Relaxed surfaces of CrVN2 (P-3m1)

Miller indices refer to the conventional cell with roughly a = 2.8 Å, c = 5.1 Å. A slab's termination, or an adsorbate's site, needn't be the most stable one. Unless it was free, the lattice is the bulk crystal's, which may come from another functional.

A (10-10) slab (6 Cr, 12 N and 6 V atoms), relaxed in r2SCAN with the first 8 atoms held:
24
Lattice="2.8755 0 0 0 5.0885 0 0 0 28.2439" pbc="T T F"
N 0 3.844 12.12
Cr 1.438 0.007 12.912
V 1.438 2.551 12.912
N 0 1.258 13.704
N 1.438 3.846 14.54
Cr 0 0.009 15.332
V 0 2.553 15.332
N 1.438 1.261 16.124
N 0 3.811 7.485
Cr 1.438 0.039 8.071
V 1.438 2.706 8.145
N 0 1.306 8.782
N 1.438 3.807 9.757
Cr 0 0.012 10.489
V 0 2.54 10.518
N 1.438 1.239 11.278
N 0 3.866 16.966
V 1.438 2.565 17.726
Cr 1.438 0.005 17.754
N 0 1.298 18.486
N 1.438 3.799 19.461
V 0 2.398 20.098
Cr 0 5.065 20.172
N 1.438 1.293 20.757

A (10-11) slab (10 Cr, 20 N and 10 V atoms), relaxed in r2SCAN with the first 16 atoms held:
40
Lattice="5.6296 0 0 1.4646 5.6583 0 0 0 24.7467" pbc="T T F"
Cr 2.688 2.415 10.797
Cr 5.503 2.415 10.797
N 2.636 0.572 11.726
N 5.45 0.572 11.726
V 2.686 4.703 11.909
V 5.501 4.703 11.909
N 1.271 3.176 12.091
N 4.086 3.176 12.091
Cr 1.219 1.334 13.02
Cr 4.034 1.334 13.02
N 2.631 5.149 13.949
N 5.446 5.149 13.949
V 1.217 3.622 14.132
V 4.032 3.622 14.132
N 2.617 2.095 14.314
N 5.432 2.095 14.314
N 2.7 2.491 7.409
N 5.515 2.491 7.409
V 1.3 1.181 7.683
V 4.115 1.181 7.683
N 4.134 5.437 7.753
N 6.948 5.437 7.753
Cr 1.307 3.574 8.395
Cr 4.121 3.574 8.395
N 1.273 1.592 9.546
N 4.088 1.592 9.546
V 2.658 0.072 9.74
V 5.473 0.072 9.74
N 2.719 4.224 9.832
N 5.534 4.224 9.832
Cr 2.574 0.241 15.212
Cr 5.389 0.241 15.212
V 2.551 2.51 16.24
V 5.366 2.51 16.24
N 1.164 4.048 16.271
N 3.978 4.048 16.271
N 1.172 1.084 16.477
N 3.987 1.084 16.477
Cr 2.559 5.038 17.308
Cr 5.373 5.038 17.308

A (20-21) slab (20 Cr, 40 N and 20 V atoms), relaxed in r2SCAN with the first 26 atoms held:
80
Lattice="5.6296 0 0 1.4605 10.4741 0 0 0 26.4718" pbc="T T F"
V 1.34 6.832 11.483
V 4.155 6.832 11.483
N 2.74 5.379 11.986
N 5.555 5.379 11.986
Cr 1.338 9.305 12.084
Cr 4.152 9.305 12.084
N 1.29 2.757 12.182
N 4.104 2.757 12.182
V 2.69 1.303 12.684
V 5.505 1.303 12.684
N 2.736 10.323 13.187
N 5.551 10.323 13.187
Cr 2.688 3.775 13.285
Cr 5.503 3.775 13.285
N 1.285 7.701 13.383
N 4.1 7.701 13.383
V 2.686 6.248 13.885
V 5.501 6.248 13.885
N 1.271 4.794 14.388
N 4.086 4.794 14.388
Cr 2.684 8.72 14.486
Cr 5.498 8.72 14.486
N 2.636 2.172 14.584
N 5.45 2.172 14.584
V 1.221 0.718 15.086
V 4.036 0.718 15.086
N 1.383 3.738 7.548
N 4.198 3.738 7.548
Cr 1.464 10.336 7.458
Cr 4.279 10.336 7.458
V 2.76 2.561 8.027
V 5.574 2.561 8.027
N 1.347 1.031 8.346
N 4.162 1.031 8.346
Cr 2.819 4.953 8.434
Cr 5.634 4.953 8.434
N 1.384 8.854 8.659
N 4.198 8.854 8.659
V 2.821 7.494 9.177
V 5.636 7.494 9.177
N 1.406 5.994 9.492
N 4.221 5.994 9.492
Cr 2.797 9.907 9.713
Cr 5.612 9.907 9.713
N 2.752 3.273 9.829
N 5.567 3.273 9.829
V 1.342 1.872 10.31
V 4.157 1.872 10.31
N 2.739 0.432 10.8
N 5.554 0.432 10.8
Cr 1.349 4.374 10.876
Cr 4.163 4.374 10.876
N 2.754 8.284 10.992
N 5.569 8.284 10.992
N 4.092 9.782 15.555
N 6.907 9.782 15.555
Cr 1.229 3.166 15.696
Cr 4.044 3.166 15.696
N 2.64 7.151 15.806
N 5.455 7.151 15.806
V 1.245 5.685 16.209
V 4.059 5.685 16.209
N 2.629 4.274 16.712
N 5.443 4.274 16.712
N 1.209 1.551 17.059
N 4.024 1.551 17.059
Cr 1.222 8.043 17.056
Cr 4.036 8.043 17.056
V 2.668 0.011 17.355
V 5.483 0.011 17.355
N 2.649 9.306 17.846
N 5.464 9.306 17.846
N 1.24 6.408 18.093
N 4.054 6.408 18.093
Cr 2.623 2.612 18.155
Cr 5.438 2.612 18.155
V 2.55 5.056 18.468
V 5.365 5.056 18.468
N 1.208 3.838 18.985
N 4.022 3.838 18.985

A (10-12) slab (6 Cr, 12 N and 6 V atoms), relaxed in r2SCAN with the first 8 atoms held:
24
Lattice="2.8755 0 0 0 7.0192 0 0 0 23.9665" pbc="T T F"
N 0 5.712 10.789
V 1.438 0.176 11.106
Cr 0 3.685 11.106
N 0 1.659 11.424
N 1.438 4.046 12.543
Cr 1.438 2.019 12.86
V 0 5.528 12.86
N 1.438 7.011 13.178
N 0 2.197 7.377
Cr 0 6.996 7.61
V 1.438 3.365 7.739
N 0 4.993 7.896
N 1.438 0.357 9.007
Cr 1.438 5.371 9.292
V 0 1.821 9.39
N 1.438 3.314 9.66
N 0 2.39 14.307
V 1.438 3.883 14.577
Cr 0 0.333 14.675
N 0 5.347 14.96
N 1.438 0.711 16.07
V 0 2.339 16.228
Cr 1.438 5.727 16.356
N 1.438 3.508 16.589
